Relaxed structures from a DFT study of an O vacancy near the interface of amorphous Al2O3 on amorphous In3GaZn2O8

They can include metastable forms and reference structures, such as a clean host or a free molecule. Learned potentials proposed many of the starting structures, and made any amorphous part.

A periodic cell (Al52Ga10In30O157Zn20, charge +2), relaxed in HSE06:
269
Lattice="11 0 0 0 11 0 0 0 26.1985" pbc="T T T"
O 0.39 10.128 0.243
In 8.29 3.535 0.301
O 7.58 9.476 0.27
In 2.578 3.814 0.584
O 5.602 7.155 0.592
Zn 6.906 0.234 0.766
Zn 3.585 0.396 0.812
O 9.375 5.144 0.971
Ga 5.761 5.277 1.02
O 5.999 3.205 1.14
In 9.434 9.171 1.099
In 3.606 7.579 1.176
O 1.441 7.793 1.202
O 3.897 5.235 1.426
In 0.176 6.122 1.374
Zn 10.942 2.692 1.549
O 9.077 2.357 1.829
O 3.36 9.762 1.883
O 3.279 2.119 1.978
Zn 1.408 9.744 1.962
O 1.03 4.151 2.283
O 5.933 0.383 2.431
O 9.477 7.558 2.428
O 0.742 1.043 2.453
Zn 8.525 5.77 2.593
O 8.856 10.567 2.638
O 6.61 5.615 2.693
In 5.301 2.259 2.784
O 3.993 7.269 3.249
Ga 10.35 0.275 3.392
Ga 2.182 1.681 3.446
Zn 4.056 5.234 3.406
O 6.236 8.874 3.518
Zn 8.772 2.817 3.622
O 0.258 9.611 3.588
O 0.579 6.66 3.676
In 4.295 9.608 3.813
In 7.182 10.655 4.003
O 9.36 4.593 4.062
Ga 10.223 7.894 4.126
O 4.679 3.55 4.218
In 0.582 4.599 4.301
Zn 2.336 7.181 4.304
O 2.919 0.287 4.399
In 6.473 7.082 4.371
O 7.26 1.935 4.531
O 10.089 1.455 4.769
O 1.622 2.728 4.881
O 2.666 5.342 4.865
O 8.566 7.327 5.053
Zn 1.338 9.764 5.25
O 2.985 8.699 5.313
O 5.451 10.786 5.343
O 6.608 5.372 5.598
In 6.121 3.312 5.71
O 10.838 8.419 5.888
O 8.174 10.31 5.938
In 8.873 5.312 6.027
Zn 3.803 0.6 6.165
In 2.944 3.908 6.231
In 8.636 1.445 6.282
O 0.037 5.038 6.277
Zn 0.704 1.601 6.354
O 5.687 7.841 6.526
O 4.433 2.436 6.78
O 7.979 3.458 6.793
O 1.438 10.831 6.842
Zn 0.397 6.773 6.992
In 8.977 8.6 6.96
In 3.807 8.386 7.241
In 6.315 10.331 7.231
Zn 5.815 6.044 7.256
O 9.392 6.667 7.643
O 10.171 1.49 7.701
O 1.789 2.811 7.657
O 4.269 10.435 7.788
O 7.312 1.125 7.94
O 4.082 5.002 7.91
O 1.769 7.897 7.864
Ga 1.029 9.656 8.175
O 7.673 9.417 8.606
O 6.895 5.331 8.722
In 3.622 2.827 8.81
O 10.296 9.326 8.788
In 7.435 3.198 8.894
In 0.169 2.87 9.098
In 8.885 0.319 9.234
Zn 8.773 5.802 9.251
O 4.224 8.117 9.329
O 9.393 3.947 9.547
O 5.464 3.278 9.82
Zn 2.4 7.416 9.786
O 1.804 9.942 9.81
In 5.046 5.355 9.894
In 3.888 10.206 10
O 1.943 3.424 10.248
O 3.753 1.34 10.291
O 10.419 1.284 10.348
Ga 10.375 8.146 10.357
O 7.777 1.77 10.534
O 0.683 6.862 10.529
O 8.698 7.331 10.512
In 6.853 8.548 10.456
O 5.914 10.429 10.577
Zn 5.84 1.52 10.929
O 3.352 6.098 11.022
Zn 0.613 10.909 11.027
O 6.14 6.596 11.139
Ga 2.805 2.294 11.621
O 10.31 9.502 11.63
In 1.575 5.103 11.737
In 9.226 2.701 11.761
Zn 8.032 6.255 12.134
O 3.695 9.433 12.068
O 1.741 0.947 12.218
O 10.915 3.818 12.227
In 4.543 7.428 12.276
O 7.992 4.375 12.472
O 6.319 8.617 12.623
O 5.152 1.29 12.75
O 3.018 3.751 12.689
Zn 5.476 10.381 12.78
O 9.946 1.33 13.342
Ga 10.033 8.86 13.338
O 8.717 7.548 13.444
Ga 0.743 1.238 13.712
In 2.486 9.316 13.722
O 0.702 8.22 13.782
O 0.996 5.497 13.864
Al 10.982 4.077 13.969
O 3.508 7.402 13.996
Ga 5.854 2.036 14.238
O 5.697 3.88 14.183
Al 7.565 4.128 14.184
Zn 3.823 4.312 14.329
O 7.672 2.336 14.445
In 7.181 8.478 14.572
O 0.968 2.781 14.666
O 6.36 10.4 14.655
O 1.351 10.814 14.651
O 9.479 4.442 14.8
O 9.475 9.835 14.83
Al 0.791 6.875 14.9
In 9.062 0.988 15.244
O 7.328 5.598 15.281
O 10.237 7.104 15.793
O 3.089 9.25 15.753
O 5.239 1.494 15.94
O 4.096 5.645 15.895
Al 9.021 5.804 15.861
Al 3.688 7.501 15.857
O 5.677 7.58 15.911
O 3.036 3.415 16.24
O 1.954 6.715 16.168
Al 5.829 5.739 16.337
Al 9.826 8.82 16.288
Al 1.855 10.4 16.347
Al 6.129 10.978 16.287
Al 1.219 2.549 16.447
O 10.38 1.997 16.627
O 8.122 8.402 16.598
Al 2.433 5.072 16.716
O 7.798 0.324 16.812
O 2.021 1.058 16.92
Al 4.557 2.784 16.982
O 0.31 9.583 16.982
O 0.689 4.186 17.075
O 5.782 4.076 17.201
O 8.92 5.002 17.426
O 5.513 9.745 17.381
Al 9.802 3.442 17.48
Al 6.582 8.181 17.468
O 8.065 2.771 17.895
O 6.68 6.31 17.929
O 3.873 7.652 17.857
Al 7.306 4.364 18.1
O 2.609 10.167 18.224
Al 7.915 1.117 18.389
Al 4.114 9.306 18.35
O 4.205 1.949 18.471
O 2.583 5.213 18.465
Al 2.537 1.054 18.746
Al 0.849 9.525 18.721
O 1.441 2.492 18.9
Al 2.744 6.875 18.966
Al 1.142 4.289 19.109
O 6.468 0.506 19.21
O 1.355 7.901 19.186
O 6.843 8.464 19.231
O 10.198 3.41 19.259
O 9.353 0.795 19.385
O 10.193 9.014 19.353
O 0.056 5.657 19.498
O 0.811 0.13 19.601
Al 10.905 1.775 19.603
Al 7.238 6.735 19.667
O 7.527 4.676 19.863
Al 10.692 7.354 19.946
Al 5.062 1.452 19.978
Al 9.451 4.973 20.036
O 8.946 6.735 20.034
O 4.553 9.293 20.149
Al 6.397 9.905 20.312
Al 9.507 10.283 20.312
O 3.368 0.783 20.422
O 3.468 6.729 20.563
O 1.867 4.271 20.923
O 5.954 6.335 20.851
O 5.898 2.779 20.953
O 7.988 10.147 21.098
O 0.448 1.846 21.336
Al 6.124 4.593 21.302
Al 4.859 7.71 21.303
O 5.568 0.294 21.44
Al 0.964 0.137 21.491
Al 3.795 10.383 21.53
O 2.066 9.771 21.593
Al 2.971 5.455 21.656
O 0.173 7.36 21.662
O 9.788 4.641 21.752
O 10.418 10.378 21.798
O 6.211 8.716 21.969
Al 1.4 3.053 22.107
O 4.386 4.528 22.218
Al 6.455 1.643 22.268
Al 1.716 8.111 22.422
Al 0.186 5.721 22.578
O 3.669 8.288 22.581
O 8.14 2.137 22.686
Al 7.595 9.481 22.679
O 7.17 4.764 22.815
O 1.967 6.295 22.825
Al 8.719 3.859 22.91
O 2.783 2.351 23.007
O 0.711 4.039 23.327
O 3.952 10.866 23.355
O 0.999 0.37 23.515
Al 4.15 3.347 23.508
O 9.03 8.859 23.529
Al 10.504 9.99 23.498
O 7.064 10.987 23.634
O 5.583 2.308 23.693
Al 2.633 0.835 23.928
O 0.77 8.76 23.906
O 10.178 5.92 24.029
O 5.069 6.452 24.043
Al 8.385 1.242 24.236
Al 6.593 5.734 24.21
Al 4.176 7.898 24.216
Al 5.401 10.77 24.364
Al 9.365 7.364 24.501
O 9.808 0.289 24.625
O 9.277 3.486 24.562
O 5.439 9.07 24.813
Al 10.966 4.127 24.903
O 7.638 7.058 24.855
O 4.031 3.387 25.29
Al 0.485 0.73 25.406
O 2.892 8.111 25.401
O 2.313 0.78 25.623
Al 5.681 2.568 25.594
O 6.596 4.593 25.568
O 7.452 1.766 25.654
Al 1.084 8.453 25.664
O 5.17 0.738 25.847
O 0.324 2.48 25.837
Al 6.605 8.181 25.807
O 10.315 7.819 25.918
O 1.09 5.036 25.96

A periodic cell (Al52Ga10In30O157Zn20, charge +1, net moment 1 μB), relaxed in HSE06:
269
Lattice="11 0 0 0 11 0 0 0 26.1985" pbc="T T T"
O 0.332 10.048 0.21
O 7.524 9.454 0.252
In 8.248 3.522 0.378
O 5.522 7.167 0.615
In 2.575 3.737 0.655
Zn 6.917 0.219 0.798
Zn 3.596 0.326 0.778
O 9.248 5.159 1.032
Ga 5.729 5.283 1.041
O 5.975 3.197 1.138
In 3.463 7.461 1.111
In 9.376 9.087 1.072
O 1.311 7.693 1.15
O 3.855 5.212 1.425
In 0.109 5.987 1.435
Zn 0.053 2.417 1.617
O 9.179 2.266 1.707
O 3.263 9.665 1.773
O 3.288 2.028 1.931
Zn 1.322 9.704 1.951
O 1.04 3.975 2.304
O 5.853 0.151 2.431
O 9.466 7.483 2.399
O 0.858 0.792 2.581
O 8.853 10.498 2.572
O 6.522 5.655 2.75
Zn 8.457 5.737 2.708
In 5.345 2.14 2.773
O 3.914 7.25 3.18
Zn 4.079 5.155 3.417
Ga 10.315 0.092 3.5
Ga 2.333 1.533 3.488
Zn 8.864 2.736 3.525
O 0.238 9.438 3.637
In 4.234 9.44 3.616
O 0.564 6.494 3.659
O 7.15 1.989 3.957
O 9.432 4.515 4.048
Ga 10.194 7.738 4.104
In 7.242 10.719 4.13
O 4.683 3.491 4.206
O 6.129 8.951 4.169
O 3.499 0.342 4.325
Zn 2.32 7.088 4.336
In 0.624 4.422 4.356
In 6.389 6.923 4.542
O 10.022 1.5 4.594
O 1.76 2.56 4.92
O 2.637 5.249 4.861
O 8.512 7.163 4.986
O 2.951 8.677 5.287
Zn 1.182 9.463 5.373
In 6.305 2.932 5.605
O 8.797 10.21 5.577
O 6.802 5.036 5.667
O 10.807 8.111 5.9
O 6.321 0.506 5.991
In 8.905 5.038 6.047
Zn 4.305 0.55 6.07
In 3.127 3.826 6.192
O 5.228 7.064 6.301
In 9.118 1.104 6.449
O 0.072 4.811 6.383
Zn 1.196 1.512 6.558
O 4.574 2.416 6.683
O 8.106 3.011 6.748
In 8.825 8.448 6.786
O 1.209 10.609 6.852
Zn 0.317 6.596 7.037
In 3.91 8.303 7.197
Zn 5.821 5.549 7.307
O 10.616 1.95 7.511
O 9.303 6.485 7.618
O 4.291 10.374 7.686
O 2.172 2.736 7.782
O 1.776 7.765 7.932
O 4.119 4.799 8.048
In 6.42 10.815 7.989
O 7.235 8.861 8.053
Ga 0.996 9.503 8.278
O 8.316 0.658 8.374
In 4.036 2.705 8.75
In 7.749 2.841 8.849
In 0.292 3.332 8.835
O 6.794 4.896 8.895
O 10.238 9.296 8.878
O 5.933 1.848 9.084
Zn 8.595 5.698 9.246
O 4.503 8.087 9.264
Zn 1.97 6.651 9.533
O 9.35 3.927 9.663
O 1.466 4.713 9.75
O 1.85 10.118 9.759
In 6.586 8.224 9.934
In 3.893 10.067 9.904
In 9.495 0.167 10.027
In 4.889 5.173 10.114
O 5.995 10.296 10.207
O 3.495 1.438 10.345
O 10.89 1.673 10.335
O 8.514 7.291 10.408
Ga 10.172 8.162 10.417
Zn 1.535 0.811 10.607
O 0.524 7.074 10.824
Zn 6.245 1.136 10.909
O 8.102 1.582 10.899
O 3.247 6.265 11.062
O 6.041 6.543 11.183
O 9.86 9.646 11.542
In 9.361 2.955 11.758
In 1.507 5.219 11.813
O 3.686 9.614 12.048
Ga 3.509 2.152 12.092
Zn 7.893 6.387 12.122
In 4.448 7.535 12.231
O 0.017 3.898 12.401
O 2.091 1.044 12.478
O 8.038 4.503 12.52
O 3.164 3.849 12.619
O 5.186 1.376 12.669
O 6.172 8.651 12.695
Zn 5.323 10.353 12.961
O 10.01 1.446 13.342
Ga 9.903 8.996 13.28
O 8.654 7.624 13.45
In 2.356 9.437 13.646
Ga 0.79 1.352 13.704
O 0.576 8.327 13.715
O 1.062 5.568 13.998
O 3.383 7.538 13.957
O 5.704 3.907 14.147
Al 0.031 4.159 14.131
Al 7.58 4.209 14.198
Ga 5.922 2.082 14.277
Zn 3.848 4.472 14.306
O 7.706 2.415 14.471
In 7.12 8.558 14.557
O 1.014 2.842 14.746
O 6.31 10.557 14.655
O 1.211 10.86 14.664
O 9.389 9.925 14.816
O 9.485 4.508 14.901
Al 0.761 7.023 14.894
In 9.126 1.067 15.228
O 7.298 5.668 15.296
O 3.069 9.377 15.691
O 4.055 5.755 15.829
O 10.205 7.21 15.794
Al 3.634 7.625 15.808
O 5.215 1.592 15.942
Al 8.986 5.919 15.888
O 5.628 7.675 15.896
O 1.92 6.871 16.185
Al 6.117 0.082 16.319
O 3.014 3.529 16.274
Al 5.783 5.843 16.332
Al 9.775 8.919 16.27
Al 1.818 10.476 16.318
Al 1.235 2.626 16.53
O 8.072 8.479 16.58
O 10.383 2.063 16.665
Al 2.367 5.188 16.675
O 7.798 0.412 16.786
O 2.064 1.119 16.886
Al 4.521 2.888 16.985
O 0.641 4.306 17.023
O 0.269 9.668 16.963
O 5.74 4.181 17.182
Al 9.78 3.553 17.422
O 5.481 9.828 17.369
O 8.89 5.123 17.46
Al 6.539 8.26 17.461
O 8.037 2.874 17.843
O 3.846 7.73 17.837
O 6.631 6.401 17.918
Al 7.268 4.458 18.081
O 2.576 10.228 18.204
Al 4.079 9.379 18.333
Al 7.902 1.221 18.356
O 2.536 5.299 18.429
O 4.193 2.044 18.468
Al 2.53 1.119 18.719
Al 0.815 9.601 18.696
O 1.413 2.572 18.782
Al 2.703 6.955 18.94
Al 1.098 4.374 19.081
O 6.445 0.602 19.153
O 10.192 3.489 19.197
O 1.318 7.984 19.171
O 6.796 8.539 19.221
O 10.149 9.09 19.311
O 9.324 0.878 19.358
O 0.02 5.747 19.449
Al 10.882 1.847 19.545
O 0.788 0.208 19.559
Al 7.194 6.806 19.667
O 7.485 4.759 19.839
Al 10.647 7.433 19.918
Al 5.061 1.553 19.974
Al 9.416 5.042 19.969
O 8.905 6.809 20.015
O 4.507 9.368 20.125
Al 6.352 9.993 20.279
Al 9.461 10.358 20.273
O 3.337 0.881 20.394
O 3.419 6.78 20.539
O 1.826 4.315 20.894
O 5.915 6.402 20.855
O 5.898 2.85 20.967
O 7.944 10.219 21.056
O 0.438 1.908 21.273
Al 6.112 4.652 21.319
Al 4.803 7.774 21.288
O 5.55 0.382 21.381
Al 0.935 0.194 21.476
Al 3.772 10.486 21.477
O 9.812 4.64 21.642
Al 2.921 5.506 21.641
O 0.121 7.429 21.631
O 2.054 9.827 21.55
O 10.384 10.427 21.748
O 6.137 8.806 21.946
Al 1.355 3.108 22.09
O 4.338 4.585 22.212
Al 6.483 1.695 22.304
Al 1.669 8.157 22.39
Al 0.081 5.762 22.533
O 3.596 8.269 22.576
Al 7.521 9.586 22.644
O 8.141 2.297 22.7
O 7.153 4.86 22.829
O 1.86 6.307 22.799
O 2.737 2.42 23.014
Al 8.792 4.101 22.987
O 0.616 4.053 23.336
O 3.954 10.919 23.285
O 0.994 0.42 23.437
Al 10.411 9.991 23.436
Al 4.118 3.405 23.518
O 8.936 8.901 23.462
O 7.001 0.086 23.562
O 5.556 2.384 23.689
O 9.78 5.89 23.769
Al 2.627 0.861 23.881
O 0.708 8.803 23.861
O 4.965 6.437 24.089
Al 6.512 5.763 24.233
Al 4.096 7.901 24.211
Al 8.512 1.492 24.259
Al 5.381 10.8 24.337
Al 9.201 7.383 24.412
O 9.804 0.311 24.569
O 9.324 3.355 24.605
O 7.508 7.118 24.838
O 5.34 9.097 24.805
Al 0.059 3.817 24.967
O 3.987 3.381 25.303
Al 0.511 0.582 25.355
O 2.777 8.041 25.357
O 2.329 0.598 25.556
O 7.433 1.786 25.649
Al 5.66 2.57 25.59
O 6.576 4.623 25.586
Al 0.975 8.394 25.625
O 5.163 0.75 25.827
O 10.214 7.778 25.791
Al 6.495 8.206 25.815
O 0.431 2.299 25.86
O 1.004 4.903 25.989

A periodic cell (Al52Ga10In30O157Zn20, charge +1, net moment 1 μB), relaxed in HSE06:
269
Lattice="11 0 0 0 11 0 0 0 26.1985" pbc="T T T"
O 0.321 10.059 0.208
O 7.524 9.466 0.254
In 8.251 3.526 0.382
In 2.573 3.77 0.646
O 5.534 7.178 0.618
Zn 6.904 0.223 0.805
Zn 3.586 0.351 0.768
O 9.223 5.18 1.038
Ga 5.736 5.297 1.046
In 3.468 7.475 1.098
O 1.314 7.712 1.144
In 9.372 9.098 1.078
O 5.982 3.207 1.15
O 3.862 5.232 1.418
In 0.085 6.023 1.409
Zn 0.053 2.448 1.603
O 9.184 2.273 1.717
O 3.263 9.687 1.752
O 3.297 2.055 1.917
Zn 1.325 9.708 1.943
O 1.037 4.008 2.277
O 9.449 7.504 2.416
O 5.848 0.145 2.451
O 0.857 0.815 2.555
O 8.846 10.511 2.579
Zn 8.443 5.749 2.724
In 5.348 2.147 2.784
O 6.501 5.67 2.778
O 3.917 7.286 3.159
Zn 4.126 5.194 3.41
Ga 10.323 0.117 3.47
Ga 2.335 1.551 3.458
Zn 8.87 2.738 3.538
O 0.568 6.535 3.633
O 0.24 9.463 3.631
In 4.26 9.467 3.579
O 7.155 1.987 3.967
O 9.424 4.522 4.037
Ga 10.195 7.759 4.119
In 7.249 10.713 4.148
O 4.703 3.517 4.211
O 6.127 8.949 4.209
O 3.5 0.365 4.298
In 0.634 4.472 4.314
Zn 2.323 7.126 4.304
O 10.03 1.488 4.61
In 6.405 6.927 4.6
O 2.666 5.291 4.831
O 1.761 2.599 4.867
O 8.526 7.163 5.015
O 2.961 8.719 5.254
Zn 1.192 9.504 5.359
In 6.315 2.934 5.619
O 8.773 10.189 5.617
O 6.827 5.039 5.712
O 10.824 8.142 5.91
O 6.311 0.507 5.992
Zn 4.297 0.55 6.045
In 3.137 3.853 6.145
In 8.943 5.027 6.059
O 0.092 4.874 6.303
O 5.213 7.033 6.35
In 9.111 1.083 6.459
Zn 1.137 1.593 6.476
O 4.55 2.416 6.652
O 8.108 2.986 6.765
In 8.84 8.427 6.828
O 1.222 10.671 6.844
Zn 0.369 6.606 7.054
In 3.894 8.331 7.159
Zn 5.845 5.52 7.363
O 10.597 1.955 7.51
O 9.344 6.466 7.645
O 2.126 2.818 7.711
O 4.281 10.393 7.678
O 1.794 7.799 7.875
In 6.414 10.794 7.979
O 4.156 4.752 8.114
O 7.193 8.807 8.056
Ga 0.948 9.499 8.191
O 8.3 0.614 8.375
In 3.983 2.643 8.7
O 10.211 9.223 8.832
In 7.777 2.809 8.874
O 6.85 4.837 8.938
O 5.908 1.847 9.084
In 0.374 3.021 9.053
Zn 8.657 5.623 9.253
O 4.356 8.143 9.288
O 9.467 3.857 9.693
Zn 2.332 7.486 9.786
O 1.863 9.76 9.789
In 6.555 8.203 9.942
In 3.943 10.197 9.914
In 9.353 0.056 10.067
O 3.381 1.308 10.223
In 4.871 5.09 10.16
O 6.055 10.286 10.179
O 10.89 1.361 10.335
O 1.86 3.7 10.358
O 8.527 7.23 10.411
Ga 10.189 8.064 10.356
O 0.573 6.918 10.595
Zn 1.418 0.351 10.746
Zn 6.176 1.217 10.94
O 8.081 1.606 10.866
O 3.227 6.31 11.066
O 6.015 6.531 11.146
O 9.917 9.54 11.516
Ga 2.806 2.584 11.575
In 9.283 2.942 11.848
In 1.491 5.289 11.81
O 3.682 9.584 12.039
Zn 7.884 6.374 12.125
In 4.478 7.515 12.282
O 1.974 1.164 12.39
O 10.923 3.973 12.394
O 7.975 4.502 12.551
O 5.333 1.267 12.659
O 3.107 3.993 12.677
O 6.201 8.626 12.672
Zn 5.393 10.362 12.941
O 9.977 1.425 13.347
Ga 9.91 8.964 13.293
O 8.661 7.597 13.461
Ga 0.762 1.361 13.713
O 0.605 8.328 13.697
In 2.414 9.429 13.684
O 1.013 5.609 13.982
O 3.405 7.532 13.993
Al 10.999 4.198 14.126
Ga 5.895 2.077 14.198
O 5.691 3.913 14.197
Al 7.544 4.213 14.244
Zn 3.828 4.406 14.367
O 7.693 2.422 14.479
In 7.114 8.506 14.572
O 1.27 10.881 14.642
O 0.98 2.868 14.729
O 6.332 10.451 14.698
O 9.414 9.921 14.816
O 9.465 4.52 14.93
Al 0.76 7.041 14.911
In 9.091 1.069 15.24
O 7.287 5.69 15.321
O 3.066 9.368 15.725
O 10.207 7.226 15.804
Al 3.637 7.616 15.849
O 5.231 1.576 15.909
O 4.046 5.753 15.876
Al 8.978 5.94 15.912
O 5.621 7.667 15.925
O 1.915 6.867 16.198
Al 6.12 0.067 16.312
O 3.018 3.521 16.261
Al 9.772 8.93 16.285
Al 1.822 10.49 16.324
Al 5.772 5.837 16.362
Al 1.222 2.635 16.51
O 8.079 8.458 16.599
O 10.377 2.07 16.659
Al 2.376 5.186 16.692
O 7.8 0.401 16.803
O 2.048 1.133 16.887
Al 4.539 2.864 16.96
O 0.649 4.306 17.029
O 0.272 9.684 16.96
O 5.742 4.17 17.197
Al 9.775 3.559 17.421
O 5.483 9.832 17.392
O 8.888 5.133 17.481
Al 6.538 8.263 17.477
O 8.039 2.876 17.847
O 6.623 6.398 17.941
O 3.838 7.737 17.856
Al 7.265 4.457 18.097
O 2.575 10.244 18.21
Al 4.075 9.389 18.343
Al 7.9 1.225 18.363
O 2.537 5.3 18.444
O 4.198 2.032 18.452
Al 2.531 1.132 18.718
Al 0.813 9.61 18.697
O 1.416 2.576 18.803
Al 2.696 6.958 18.953
Al 1.097 4.376 19.089
O 6.448 0.609 19.167
O 10.193 3.494 19.198
O 1.315 7.994 19.174
O 6.799 8.542 19.235
O 10.143 9.095 19.304
O 9.323 0.885 19.364
O 0.021 5.753 19.452
O 0.781 0.211 19.566
Al 10.88 1.853 19.551
Al 7.193 6.81 19.68
O 7.484 4.76 19.854
Al 10.645 7.439 19.919
Al 5.059 1.558 19.971
Al 9.416 5.047 19.97
O 8.905 6.813 20.022
O 4.506 9.376 20.134
Al 6.352 10 20.287
Al 9.459 10.362 20.273
O 3.338 0.891 20.395
O 3.416 6.788 20.549
O 1.824 4.324 20.902
O 5.912 6.409 20.866
O 5.888 2.859 20.967
O 7.944 10.226 21.063
O 0.431 1.912 21.282
Al 6.109 4.659 21.323
Al 4.803 7.783 21.293
O 5.547 0.389 21.389
Al 0.929 0.198 21.475
Al 3.771 10.496 21.482
O 9.809 4.646 21.645
O 0.123 7.436 21.631
O 2.053 9.838 21.556
Al 2.92 5.513 21.651
O 10.382 10.425 21.749
O 6.137 8.814 21.956
Al 1.352 3.112 22.091
O 4.336 4.591 22.222
Al 6.477 1.707 22.3
Al 1.669 8.164 22.393
Al 0.082 5.768 22.533
O 3.595 8.281 22.578
O 8.135 2.303 22.699
Al 7.522 9.593 22.651
O 7.15 4.864 22.834
O 1.859 6.316 22.806
O 2.733 2.422 23.015
Al 8.787 4.101 22.985
O 0.616 4.06 23.333
O 3.951 10.927 23.293
O 0.984 0.421 23.44
Al 10.411 10.002 23.438
Al 4.115 3.405 23.52
O 8.937 8.909 23.471
O 7.007 0.096 23.571
O 5.553 2.385 23.694
O 9.789 5.899 23.774
Al 2.617 0.863 23.88
O 0.703 8.807 23.863
O 4.969 6.454 24.094
Al 6.511 5.77 24.236
Al 4.1 7.918 24.21
Al 8.492 1.485 24.256
Al 5.381 10.816 24.341
Al 9.206 7.389 24.416
O 9.796 0.321 24.569
O 9.315 3.369 24.605
O 7.512 7.122 24.839
O 5.344 9.111 24.808
Al 0.049 3.835 24.959
O 3.986 3.393 25.304
Al 0.498 0.598 25.355
O 2.779 8.056 25.352
O 2.317 0.612 25.555
Al 5.662 2.587 25.597
O 6.569 4.626 25.588
Al 0.976 8.408 25.623
O 7.431 1.794 25.657
O 5.164 0.762 25.835
O 10.215 7.777 25.804
Al 6.5 8.215 25.811
O 0.423 2.318 25.852
O 0.992 4.927 25.977
